Relaxed crystal structures

NbPd4Pt4 (I4/mmm), relaxed in r2SCAN:
{"group": "I4/mmm", "cell": {"a": 8.329, "c": 3.961}, "sites": [["Nb", "2a", 0, 0, 0], ["Pd", "8i", 0.3304, 0, 0], ["Pt", "8h", 0.3365, 0.3365, 0]]}

NbPd4Pt4 (I4/mmm), relaxed in MS2:
{"group": "I4/mmm", "cell": {"a": 8.275, "c": 3.926}, "sites": [["Nb", "2a", 0, 0, 0], ["Pd", "8i", 0.3311, 0, 0], ["Pt", "8h", 0.3362, 0.3362, 0]]}
